Relaxed crystal structures

Mn3Ni (P63/mmc), relaxed in r2SCAN:
{"group": "P6_3/mmc", "cell": {"a": 5.273, "c": 4.309}, "sites": [["Mn", "6h", 0.8291, 0.6582, 0.25], ["Ni", "2c", "1/3", "2/3", 0.25]]}

TiMn3 (Cm), relaxed in r2SCAN:
{"group": "Cm", "cell": {"a": 8.509, "b": 5.061, "c": 7.875, "beta": 90.4}, "sites": [["Ti", "2a", 0, 0, 0], ["Ti", "2a", 0.0056, 0, 0.6419], ["Ti", "2a", 0.312, 0, 0.1484], ["Mn", "2a", 0.3215, 0, 0.5068], ["Mn", "2a", 0.4822, 0, 0.8191], ["Mn", "2a", 0.6525, 0, 0.073], ["Mn", "2a", 0.6599, 0, 0.5732], ["Mn", "2a", 0.8332, 0, 0.3187], ["Mn", "4b", 0.0738, 0.2416, 0.3255], ["Mn", "4b", 0.2448, 0.2448, 0.8269]]}

Mn3Rh (Cmcm), relaxed in r2SCAN:
{"group": "Cmcm", "cell": {"a": 5.651, "b": 9.066, "c": 4.424}, "sites": [["Mn", "4c", 0, 0.1624, 0.25], ["Mn", "8g", 0.2436, 0.8994, 0.25], ["Rh", "4c", 0, 0.6426, 0.25]]}

Mn3Pt (P63/mmc), relaxed in r2SCAN:
{"group": "P6_3/mmc", "cell": {"a": 5.465, "c": 4.5}, "sites": [["Mn", "6h", 0.831, 0.662, 0.25], ["Pt", "2c", "1/3", "2/3", 0.25]]}
